Relaxed structures: In2Se3-oct on WS2

In the stack, the two sheets are strained by up to about 3% to share a cell.

The stack (In8S14Se12W7), relaxed in r2SCAN+rVV10:
41
Lattice="8.2325 0 0 4.1163 7.1296 0 0 0 27.2981" pbc="T T F"
S 3.527 0.676 6.975
S 8.815 1.696 6.979
S 5.883 2.712 6.977
S 2.94 3.737 6.972
S 8.232 4.752 6.982
S 5.293 5.775 6.98
S 10.587 6.789 6.982
W 0 0 8.571
W 5.29 1.016 8.562
W 2.35 2.038 8.556
W 7.643 3.055 8.567
W 4.707 4.073 8.558
W 9.997 5.092 8.564
W 7.056 6.111 8.566
S 3.521 0.685 10.143
S 5.875 2.71 10.146
S 2.946 3.732 10.136
S 8.823 1.702 10.153
S 8.234 4.753 10.153
S 5.293 5.767 10.154
S 10.583 6.789 10.156
Se 0.309 0.167 13.585
Se 4.434 0.169 13.593
Se 2.359 3.733 13.603
Se 6.488 3.742 13.591
In 2.369 1.355 14.876
In 6.489 1.361 14.876
In 4.428 4.925 14.876
In 8.542 4.926 14.881
Se 4.425 2.546 16.538
Se 8.54 2.544 16.54
Se 6.482 6.111 16.539
Se 10.599 6.111 16.541
In 4.428 2.548 19.061
In 8.544 2.547 19.062
In 6.486 6.114 19.062
In 10.603 6.113 19.062
Se 0.311 0.17 20.259
Se 4.427 0.171 20.257
Se 2.368 3.735 20.257
Se 6.485 3.736 20.257
